Relaxed structures: Pnma SrTa2O6(101) on P-421m BaSe3(100)

1 cell of SrTa2O6(101) on 3 of BaSe3(100), with [010] along [010]; the film is strained by +2.7% and −4.1% in the plane and +0.3% along its normal. The learned potential PET-MAD placed the film on the substrate, for up to three pairs of terminations. DFT then relaxed up to 6 Å on each side of the interface, with the rest of the substrate held and the rest of the film rigid, and the same atoms of each slab alone.

The interface (21 Ba, 96 O, 63 Se, 16 Sr and 32 Ta atoms), relaxed in r2SCAN+rVV10:
228
Lattice="0 7.3075 0 -12.6858 0 0 0 0 60.48" pbc="T T F"
Se -10.578 2.006 7.28
Se -6.35 2.006 7.28
Se -2.121 2.006 7.28
Se -11.907 3.45 8.579
Se -7.679 3.45 8.579
Se -3.45 3.45 8.579
Ba -12.663 0.088 8.982
Ba -8.434 0.088 8.982
Ba -4.206 0.088 8.982
Se -10.606 4.957 9.975
Se -6.377 4.957 9.975
Se -2.148 4.957 9.975
Se -10.513 1.46 11.061
Se -6.284 1.46 11.061
Se -2.055 1.46 11.061
Ba -12.669 3.712 12.376
Ba -8.441 3.712 12.376
Ba -4.212 3.712 12.376
Se -9.19 0.042 12.457
Se -4.962 0.042 12.457
Se -0.733 0.042 12.457
Se -10.513 5.91 13.802
Se -6.285 5.91 13.802
Se -2.056 5.91 13.802
Se -10.63 2.256 14.661
Se -6.401 2.256 14.661
Se -2.172 2.256 14.661
Ba -8.457 0 16.058
Ba -4.229 0 16.058
Ba 0 0 16.058
Se -11.961 3.654 16.058
Se -7.733 3.654 16.058
Se -3.504 3.654 16.058
Se -10.63 5.051 17.456
Se -6.401 5.051 17.456
Se -2.172 5.051 17.456
Se -10.513 1.397 18.314
Se -6.285 1.397 18.314
Se -2.056 1.397 18.314
Se -9.182 0 19.712
Se -4.953 0 19.712
Se -0.724 0 19.712
Ba -8.457 3.654 19.712
Ba -4.229 3.654 19.712
Ba 0 3.654 19.712
Se -10.513 5.91 21.109
Se -6.285 5.91 21.109
Se -2.056 5.91 21.109
Se -10.63 2.256 21.968
Se -6.401 2.256 21.968
Se -2.172 2.256 21.968
Ba -8.457 0 23.366
Ba -4.229 0 23.366
Ba 0 0 23.366
Se -11.961 3.654 23.366
Se -7.733 3.654 23.366
Se -3.504 3.654 23.366
Se -10.63 5.051 24.763
Se -6.401 5.051 24.763
Se -2.172 5.051 24.763
Se -10.513 1.397 25.622
Se -6.285 1.397 25.622
Se -2.056 1.397 25.622
Se -0.731 7.242 26.929
Se -9.121 0.042 27.002
Ba -12.668 3.631 27.008
Ba -8.443 3.647 26.971
Ba -4.264 3.648 27.068
Se -4.976 7.307 27.055
Se -2.11 5.909 28.328
Se -10.364 5.896 28.424
Se -6.323 5.95 28.474
Se -10.556 2.174 29.27
Se -6.557 2.165 29.308
Se -2.289 2.198 29.484
Ba -12.599 7.196 30.332
Se -12.05 3.514 30.536
Se -7.827 3.693 30.583
Se -3.592 3.83 30.684
Ba -4.558 0.135 30.915
Ba -8.711 0.031 31.395
Se -2.166 5.401 31.779
Se -10.822 4.982 31.895
Se -6.423 4.958 32.067
O -11.223 0.537 32.447
O -6.158 1.044 32.912
Sr -1.641 2.656 32.959
Sr -7.987 2.792 33.538
O -10.757 2.717 33.926
O -3.342 1.18 34.008
O -5.029 6.229 34.148
O -9.11 0.608 34.256
Ta -11.292 0.859 34.266
O -3.169 4.039 34.274
Ta -5.202 0.859 34.502
O -9.089 4.822 34.506
O -0.494 1.218 34.62
Ta -11.086 4.448 34.622
O -0.355 4.051 34.74
O -11.515 6.31 34.819
O -5.578 2.793 34.87
Ta -4.835 4.542 34.96
O -1.952 6.292 35.226
O -6.72 0.495 35.809
Ta -2.147 0.781 35.832
Ta -1.857 4.501 35.845
O -8.299 2.707 35.936
Ta -8.641 0.803 36.13
O -6.599 4.918 36.104
O -10.634 1.136 36.253
Ta -8.434 4.599 36.315
O -4.002 0.617 36.401
O -2.241 2.669 36.359
O -10.679 4.236 36.428
O -3.913 4.795 36.59
O -8.993 6.354 36.859
Sr -11.578 6.396 37.432
O -1.216 0.444 37.476
O -1.053 4.924 37.501
Sr -5.433 6.418 37.803
Sr -4.305 2.66 37.922
O -8.596 1.273 38.189
O -8.655 4.069 38.23
Sr -10.868 2.651 38.254
O -0.69 2.689 38.889
O -5.86 1.168 39.144
O -5.865 4.21 39.146
O -11.724 0.557 39.383
O -11.716 4.811 39.386
O -7.526 6.34 39.398
Ta -1.203 0.927 39.487
Ta -1.206 4.464 39.485
O -3.059 1.264 39.684
O -3.063 4.118 39.674
Ta -7.68 0.917 39.786
Ta -7.684 4.459 39.79
O -1.411 6.342 39.836
O -4.473 6.346 40.151
O -7.858 2.684 40.548
Ta -4.667 0.807 40.912
O -10.926 2.685 40.856
Ta -4.667 4.574 40.91
O -9.282 0.456 41.012
O -9.277 4.91 41.025
Ta -11.143 0.793 41.205
Ta -11.139 4.563 41.208
O -0.612 1.16 41.31
O -4.815 2.691 41.298
O -0.621 4.218 41.308
O -6.481 0.552 41.555
O -6.476 4.821 41.559
O -11.646 6.339 41.81
Sr -1.475 6.342 42.45
O -3.713 0.445 42.506
O -3.7 4.928 42.502
Sr -8.033 6.348 42.811
Sr -6.926 2.685 42.902
O -11.244 1.277 43.202
O -11.255 4.1 43.208
Sr -0.796 2.686 43.254
O -3.306 2.689 43.902
O -8.476 1.168 44.157
O -8.481 4.21 44.159
O -1.654 0.557 44.395
O -1.646 4.811 44.399
O -10.141 6.34 44.41
Ta -3.819 0.927 44.499
Ta -3.821 4.464 44.497
O -5.675 1.264 44.696
O -5.679 4.118 44.686
Ta -10.296 0.917 44.798
Ta -10.299 4.459 44.802
O -4.027 6.342 44.848
O -7.088 6.346 45.164
O -10.474 2.684 45.56
Ta -7.283 0.807 45.925
O -0.856 2.685 45.869
Ta -7.282 4.574 45.922
O -11.898 0.456 46.025
O -11.892 4.91 46.037
Ta -1.072 0.793 46.217
Ta -1.069 4.563 46.22
O -3.227 1.16 46.323
O -7.431 2.691 46.311
O -3.237 4.218 46.321
O -9.097 0.552 46.567
O -9.092 4.821 46.571
O -1.575 6.339 46.823
O -6.359 0.425 47.526
O -6.364 4.901 47.534
Sr -4.108 6.314 47.451
Sr -10.675 6.321 47.778
Sr -9.507 2.759 47.92
O -1.265 1.233 48.222
O -1.036 4.061 48.161
Sr -3.329 2.781 48.292
O -5.964 2.661 48.94
O -11.121 1.119 49.148
O -10.94 4.244 49.2
O -4.251 0.62 49.289
Ta -6.629 0.92 49.442
O -4.286 4.784 49.436
O -0.004 6.322 49.376
O -8.436 1.235 49.587
Ta -6.231 4.447 49.617
Ta -0.069 4.393 49.797
O -6.63 6.35 49.826
Ta -0.504 0.805 49.894
O -8.191 4.193 50.028
O -0.37 2.619 50.438
Ta -10.261 0.875 50.798
O -1.851 4.862 50.776
O -1.992 0.373 51.021
O -9.427 6.515 50.982
Ta -3.969 0.773 51.084
O -5.946 1.097 51.276
Ta -9.732 4.462 51.294
O -3.566 2.597 51.372
O -5.701 4.307 51.472
O -11.917 0.445 51.584
O -9.822 2.498 51.603
Ta -3.588 4.547 51.573
O -11.67 4.773 51.595
O -4.258 6.468 52.025
Sr -6.939 6.223 52.279
Sr -0.805 5.97 52.649
O -8.854 4.793 52.817
O -2.833 4.642 53.207

The strained slab of Pnma SrTa2O6(101) alone (96 O, 16 Sr and 32 Ta atoms), relaxed in r2SCAN+rVV10:
144
Lattice="0 7.3075 0 -12.6858 0 0 0 0 34.56" pbc="T T F"
O -12.116 0.979 6.921
O -6.106 1.156 7.33
Sr -1.481 2.322 7.482
Sr -8.051 2.568 7.827
O -10.69 2.818 8.106
O -5.109 6.157 8.529
Ta -11.362 0.899 8.557
O -3.279 1.12 8.552
O -3.029 4.104 8.567
O -9.255 0.649 8.663
Ta -5.223 0.81 8.848
O -11.386 6.258 8.777
O -9.001 4.756 8.858
Ta -10.973 4.433 9.049
O -0.263 4.024 9.127
O -5.482 2.84 9.212
O -0.411 1.226 9.351
Ta -4.687 4.533 9.356
O -1.857 6.285 9.696
O -6.756 0.523 10.113
Ta -1.755 4.473 10.239
Ta -2.193 0.75 10.343
O -8.29 2.693 10.284
Ta -8.716 0.799 10.523
O -6.508 4.889 10.554
O -10.659 1.141 10.695
Ta -8.319 4.571 10.695
O -2.245 2.672 10.769
O -10.685 4.27 10.841
O -4.005 0.59 10.94
O -3.81 4.793 10.991
O -8.973 6.317 11.193
O -0.986 4.891 11.912
Sr -11.607 6.431 11.856
O -1.221 0.41 11.973
Sr -5.419 6.408 12.234
Sr -4.297 2.673 12.351
O -8.584 1.253 12.596
O -8.588 4.067 12.609
Sr -10.859 2.664 12.684
O -0.681 2.691 13.316
O -5.851 1.17 13.571
O -5.856 4.212 13.573
O -11.715 0.559 13.81
O -11.707 4.813 13.813
O -7.516 6.342 13.825
Ta -1.194 0.929 13.913
Ta -1.196 4.466 13.912
O -3.05 1.266 14.111
O -3.054 4.12 14.101
Ta -7.671 0.919 14.212
Ta -7.674 4.461 14.216
O -1.402 6.345 14.263
O -4.463 6.348 14.578
O -7.849 2.686 14.975
Ta -4.658 0.809 15.339
O -10.917 2.688 15.283
Ta -4.657 4.577 15.336
O -9.273 0.459 15.439
O -9.267 4.912 15.452
Ta -11.133 0.795 15.632
Ta -11.13 4.565 15.635
O -0.602 1.162 15.737
O -4.805 2.693 15.725
O -0.612 4.22 15.735
O -6.471 0.554 15.982
O -6.467 4.823 15.986
O -11.636 6.341 16.237
O -3.704 0.447 16.933
O -3.691 4.93 16.928
Sr -1.466 6.344 16.877
Sr -8.023 6.35 17.238
Sr -6.917 2.687 17.328
O -11.235 1.28 17.629
O -11.246 4.102 17.635
Sr -0.786 2.688 17.681
O -3.296 2.691 18.329
O -8.466 1.17 18.583
O -8.471 4.212 18.585
O -1.644 0.559 18.822
O -1.636 4.813 18.826
O -10.132 6.342 18.837
Ta -3.809 0.929 18.926
Ta -3.812 4.466 18.924
O -5.665 1.266 19.123
O -5.669 4.12 19.113
Ta -10.286 0.919 19.225
Ta -10.29 4.461 19.229
O -4.017 6.345 19.275
O -7.079 6.348 19.591
O -10.464 2.686 19.987
O -0.847 2.688 20.296
Ta -7.273 4.577 20.349
Ta -7.273 0.809 20.351
O -11.888 0.459 20.451
O -11.883 4.912 20.464
Ta -1.063 0.795 20.644
Ta -1.059 4.565 20.647
O -3.218 1.162 20.75
O -7.421 2.693 20.737
O -3.227 4.22 20.747
O -9.087 0.554 20.994
O -9.082 4.823 20.998
O -1.566 6.341 21.25
Sr -4.098 6.316 21.878
O -6.35 0.427 21.953
O -6.355 4.903 21.961
Sr -10.665 6.323 22.204
Sr -9.497 2.761 22.347
O -1.255 1.236 22.649
O -1.026 4.063 22.588
Sr -3.319 2.783 22.718
O -5.954 2.663 23.367
O -11.112 1.122 23.575
O -10.931 4.246 23.627
O -4.241 0.622 23.716
O -12.68 6.324 23.803
Ta -6.62 0.923 23.869
O -4.276 4.786 23.862
O -8.426 1.237 24.014
Ta -6.222 4.449 24.044
Ta -0.059 4.395 24.223
Ta -0.494 0.807 24.321
O -6.62 6.352 24.253
O -8.181 4.195 24.455
O -0.36 2.621 24.865
Ta -10.251 0.877 25.225
O -1.841 4.864 25.202
O -1.983 0.375 25.448
O -9.418 6.517 25.409
Ta -3.959 0.775 25.511
O -5.937 1.1 25.703
Ta -9.723 4.465 25.72
O -3.556 2.599 25.799
O -5.691 4.309 25.899
O -11.907 0.447 26.011
O -9.812 2.501 26.03
Ta -3.579 4.549 26
O -11.66 4.775 26.022
O -4.249 6.47 26.451
Sr -6.93 6.226 26.706
Sr -0.795 5.972 27.076
O -8.845 4.796 27.244
O -2.823 4.645 27.634

The interface (21 Ba, 96 O, 63 Se, 16 Sr and 32 Ta atoms), relaxed in r2SCAN+rVV10:
228
Lattice="0 7.3075 0 -12.6858 0 0 0 0 60.48" pbc="T T F"
Se -10.578 2.006 7.213
Se -6.35 2.006 7.213
Se -2.121 2.006 7.213
Se -11.907 3.45 8.511
Se -7.679 3.45 8.511
Se -3.45 3.45 8.511
Ba -12.663 0.088 8.915
Ba -8.434 0.088 8.915
Ba -4.206 0.088 8.915
Se -10.606 4.957 9.907
Se -6.377 4.957 9.907
Se -2.148 4.957 9.907
Se -10.513 1.46 10.993
Se -6.284 1.46 10.993
Se -2.055 1.46 10.993
Ba -12.669 3.712 12.308
Ba -8.441 3.712 12.308
Ba -4.212 3.712 12.308
Se -9.19 0.042 12.39
Se -4.962 0.042 12.39
Se -0.733 0.042 12.39
Se -10.513 5.91 13.734
Se -6.285 5.91 13.734
Se -2.056 5.91 13.734
Se -10.63 2.256 14.593
Se -6.401 2.256 14.593
Se -2.172 2.256 14.593
Ba -8.457 0 15.991
Ba -4.229 0 15.991
Ba 0 0 15.991
Se -11.961 3.654 15.991
Se -7.733 3.654 15.991
Se -3.504 3.654 15.991
Se -10.63 5.051 17.388
Se -6.401 5.051 17.388
Se -2.172 5.051 17.388
Se -10.513 1.397 18.247
Se -6.285 1.397 18.247
Se -2.056 1.397 18.247
Se -9.182 0 19.644
Se -4.953 0 19.644
Se -0.724 0 19.644
Ba -8.457 3.654 19.644
Ba -4.229 3.654 19.644
Ba 0 3.654 19.644
Se -10.513 5.91 21.042
Se -6.285 5.91 21.042
Se -2.056 5.91 21.042
Se -10.63 2.256 21.901
Se -6.401 2.256 21.901
Se -2.172 2.256 21.901
Ba -8.457 0 23.298
Ba -4.229 0 23.298
Ba 0 0 23.298
Se -11.961 3.654 23.298
Se -7.733 3.654 23.298
Se -3.504 3.654 23.298
Se -10.63 5.051 24.696
Se -6.401 5.051 24.696
Se -2.172 5.051 24.696
Se -10.513 1.397 25.555
Se -6.285 1.397 25.555
Se -2.056 1.397 25.555
Ba -12.674 3.647 26.921
Se -4.981 7.232 26.885
Se -0.741 7.269 26.912
Se -9.157 0.044 26.958
Ba -8.466 3.632 27.007
Ba -4.278 3.585 26.987
Se -2.104 5.848 28.278
Se -6.365 5.9 28.294
Se -10.475 5.96 28.361
Se -10.729 2.2 29.22
Se -6.521 2.214 29.42
Se -2.252 2.322 29.382
Ba -4.327 7.209 30.32
Ba -0.092 7.183 30.335
Se -12.053 3.768 30.437
Se -7.807 3.864 30.58
Se -3.629 3.743 30.771
Ba -8.845 0.431 31.345
Se -10.579 5.059 31.802
Se -6.341 5.189 31.891
Se -2.325 5.26 32.118
Sr -12.534 3.783 33.648
O -8.968 1.552 33.699
O -9.09 6.164 33.719
Sr -6.908 0.085 34.143
O -4.147 0.132 34.242
O -11.789 1.699 34.696
O -11.833 5.882 34.77
O -3.605 3.747 34.876
O -5.838 2.137 35.031
O -10.09 3.802 34.993
O -5.832 5.395 35.04
Ta -3.753 5.671 35.106
Ta -3.768 1.846 35.175
Ta -9.95 1.903 35.226
O -1.922 1.601 35.317
Ta -9.982 5.708 35.264
O -1.943 5.964 35.386
O -0.552 3.784 35.868
O -9.73 0.157 36.088
Ta -0.247 1.972 36.514
Ta -0.246 5.59 36.534
O -6.617 0.122 36.565
O -8.318 2.363 36.574
O -8.313 5.224 36.566
Ta -6.517 2.037 36.832
Ta -6.498 5.511 36.834
O -4.182 5.866 36.903
O -0.141 0.132 37.01
O -4.174 1.676 36.956
O -11.147 2.257 37.133
O -11.141 5.328 37.175
O -5.876 3.77 37.402
O -1.202 2.37 38.121
Sr -3.33 3.787 38.106
O -1.206 5.188 38.142
Sr -9.636 3.785 38.376
Sr -10.64 0.139 38.468
O -6.342 1.544 38.803
O -6.327 6.006 38.806
Sr -4.095 0.114 38.886
O -1.602 0.129 39.502
O -9.113 1.651 39.759
O -9.118 5.916 39.757
O -3.262 2.252 39.999
O -7.452 3.78 40.011
O -3.254 5.305 39.996
Ta -1.087 1.904 40.098
Ta -1.089 5.675 40.099
O -11.915 1.558 40.287
O -11.919 6.011 40.297
Ta -7.295 1.899 40.402
O -0.881 3.783 40.449
Ta -7.298 5.665 40.398
O -10.506 3.786 40.764
O -7.12 0.124 41.161
O -4.052 0.126 41.469
Ta -10.312 2.015 41.522
Ta -10.311 5.555 41.525
O -5.701 2.35 41.638
O -5.696 5.204 41.625
Ta -3.839 2.003 41.821
Ta -3.836 5.54 41.818
O -10.163 0.131 41.911
O -1.671 1.658 41.921
O -1.681 5.907 41.923
O -8.502 2.261 42.172
O -8.497 5.3 42.168
O -3.333 3.779 42.424
O -11.278 2.368 43.114
Sr -0.817 3.782 43.063
O -11.265 5.193 43.119
Sr -6.945 3.788 43.424
Sr -8.052 0.126 43.514
O -3.723 1.54 43.821
O -3.734 6.025 43.815
Sr -1.497 0.126 43.867
O -11.672 0.129 44.515
O -6.497 1.651 44.772
O -6.503 5.916 44.769
O -0.647 2.252 45.012
O -4.837 3.78 45.023
O -0.639 5.305 45.008
Ta -11.157 1.904 45.11
Ta -11.159 5.675 45.112
O -9.299 1.558 45.299
O -9.303 6.011 45.309
Ta -4.679 1.899 45.415
Ta -4.683 5.665 45.411
O -10.951 3.783 45.461
O -7.89 3.786 45.777
O -4.504 0.124 46.173
O -1.436 0.126 46.482
Ta -7.696 2.015 46.535
Ta -7.695 5.555 46.537
O -3.08 5.204 46.637
O -3.086 2.35 46.65
Ta -1.224 2.003 46.833
Ta -1.22 5.54 46.83
O -7.548 0.131 46.924
O -11.741 1.658 46.934
O -11.751 5.907 46.936
O -5.886 2.261 47.184
O -5.882 5.3 47.18
O -0.717 3.779 47.436
Sr -10.894 3.782 48.046
O -8.672 2.352 48.13
O -8.673 5.215 48.131
Sr -4.296 3.783 48.435
Sr -5.37 0.13 48.539
Sr -11.679 0.129 48.819
O -1.102 1.544 48.812
O -1.105 6.018 48.809
O -9.154 0.129 49.576
O -3.815 1.654 49.697
O -3.813 5.911 49.694
O -10.817 2.208 49.998
O -2.148 3.781 50.015
O -10.819 5.357 49.998
Ta -8.497 1.875 50.113
Ta -8.498 5.692 50.114
O -6.684 1.537 50.272
O -6.685 6.029 50.271
Ta -2.086 1.92 50.428
O -8.395 3.783 50.405
Ta -2.086 5.642 50.424
O -5.264 3.783 50.723
O -1.793 0.128 51.173
Ta -5.11 2.046 51.594
O -0.359 2.282 51.606
O -0.361 5.287 51.608
Ta -5.112 5.52 51.594
Ta -11.225 2.039 51.787
Ta -11.226 5.527 51.786
O -4.905 0.129 51.861
O -9.143 1.763 51.92
O -9.143 5.806 51.92
O -11.375 0.13 52.195
O -3.257 2.214 52.171
O -3.261 5.349 52.171
O -10.859 3.784 52.661
Sr -8.04 3.784 52.969
O -6.095 2.354 53.06
O -6.101 5.218 53.058
Sr -2.898 0.126 53.235

The strained slab of Pnma SrTa2O6(101) alone (96 O, 16 Sr and 32 Ta atoms), relaxed in r2SCAN+rVV10:
144
Lattice="0 7.3075 0 -12.6858 0 0 0 0 33.6" pbc="T T F"
Sr -12.27 3.784 7.032
O -9.05 1.561 7.215
O -9.052 6.009 7.214
Sr -7.108 0.13 7.297
O -4.275 0.129 7.592
O -3.778 3.783 8.045
O -11.895 1.696 8.096
O -11.896 5.871 8.097
O -6.003 2.148 8.343
O -6.003 5.418 8.341
O -10.25 3.784 8.388
Ta -3.931 1.875 8.477
Ta -3.931 5.69 8.476
O -2.107 1.637 8.671
Ta -10.04 1.87 8.679
Ta -10.041 5.698 8.679
O -2.107 5.93 8.674
O -0.659 3.784 9.093
O -9.883 0.13 9.545
Ta -0.383 1.988 9.84
Ta -0.383 5.578 9.842
O -6.784 0.129 9.858
O -8.466 2.38 10
O -8.466 5.186 9.999
Ta -6.653 2.036 10.158
Ta -6.653 5.529 10.155
O -0.317 0.13 10.269
O -4.341 1.706 10.265
O -4.342 5.858 10.264
O -11.331 2.26 10.561
O -11.33 5.308 10.561
O -6.012 3.783 10.702
O -1.36 2.374 11.452
Sr -3.48 3.782 11.459
O -1.356 5.193 11.455
Sr -9.795 3.783 11.745
Sr -10.834 0.131 11.84
O -6.477 1.551 12.137
O -6.479 6.014 12.133
Sr -4.244 0.127 12.217
O -1.753 0.131 12.835
O -9.264 1.652 13.092
O -9.269 5.917 13.09
O -3.413 2.253 13.332
O -7.603 3.781 13.344
O -3.405 5.306 13.329
Ta -1.237 1.906 13.43
Ta -1.24 5.676 13.432
O -12.066 1.559 13.62
O -12.07 6.013 13.63
Ta -7.445 1.901 13.735
Ta -7.449 5.666 13.731
O -1.032 3.784 13.782
O -10.656 3.787 14.097
O -7.27 0.126 14.494
O -4.202 0.127 14.802
Ta -10.462 2.016 14.855
Ta -10.462 5.556 14.858
O -5.852 2.352 14.971
O -5.847 5.205 14.958
O -10.314 0.132 15.244
Ta -3.99 2.004 15.153
Ta -3.986 5.542 15.151
O -1.822 1.659 15.254
O -1.831 5.909 15.256
O -8.653 2.263 15.505
O -8.648 5.301 15.501
O -3.483 3.78 15.756
O -11.429 2.369 16.447
Sr -0.968 3.783 16.395
O -11.416 5.194 16.452
Sr -8.203 0.127 16.847
Sr -7.096 3.789 16.756
O -3.885 6.026 17.148
Sr -1.647 0.127 17.2
O -3.873 1.542 17.154
O -11.823 0.131 17.848
O -6.648 1.652 18.104
O -6.653 5.917 18.102
O -0.797 2.253 18.345
O -0.789 5.306 18.341
Ta -11.308 1.906 18.443
O -4.987 3.781 18.356
Ta -11.31 5.676 18.445
O -9.45 1.559 18.632
O -9.454 6.013 18.642
Ta -4.83 1.901 18.747
Ta -4.833 5.666 18.744
O -11.102 3.784 18.794
O -8.041 3.787 19.109
O -4.655 0.126 19.506
O -1.587 0.127 19.814
Ta -7.847 2.016 19.868
Ta -7.846 5.556 19.87
O -3.236 2.352 19.983
O -3.231 5.205 19.97
Ta -1.374 2.004 20.166
Ta -1.371 5.542 20.163
O -7.698 0.132 20.256
O -11.892 1.659 20.266
O -11.902 5.909 20.268
O -6.037 2.263 20.517
O -6.032 5.301 20.513
O -0.868 3.78 20.769
Sr -11.045 3.784 21.379
O -8.823 2.353 21.463
O -8.824 5.217 21.464
Sr -4.446 3.784 21.768
Sr -5.52 0.131 21.872
O -1.253 1.545 22.145
O -1.255 6.019 22.142
Sr -11.83 0.13 22.151
O -9.305 0.131 22.909
O -3.965 1.656 23.03
O -3.964 5.912 23.027
O -10.967 2.209 23.331
O -2.299 3.783 23.348
O -10.97 5.359 23.331
Ta -8.648 1.876 23.446
Ta -8.649 5.693 23.447
O -6.835 1.538 23.605
O -6.835 6.03 23.604
O -8.546 3.784 23.737
Ta -2.237 1.921 23.76
Ta -2.237 5.644 23.757
O -5.415 3.784 24.056
O -1.943 0.129 24.506
Ta -5.26 2.047 24.927
O -0.51 2.284 24.939
O -0.512 5.288 24.94
Ta -5.263 5.521 24.927
Ta -11.376 2.041 25.119
Ta -11.377 5.528 25.119
O -5.056 0.13 25.194
O -9.294 1.764 25.253
O -9.294 5.807 25.253
O -11.526 0.131 25.528
O -3.408 2.215 25.504
O -3.411 5.351 25.504
O -11.01 3.785 25.994
Sr -8.191 3.785 26.301
O -6.246 2.355 26.393
O -6.252 5.219 26.391
Sr -3.049 0.127 26.568
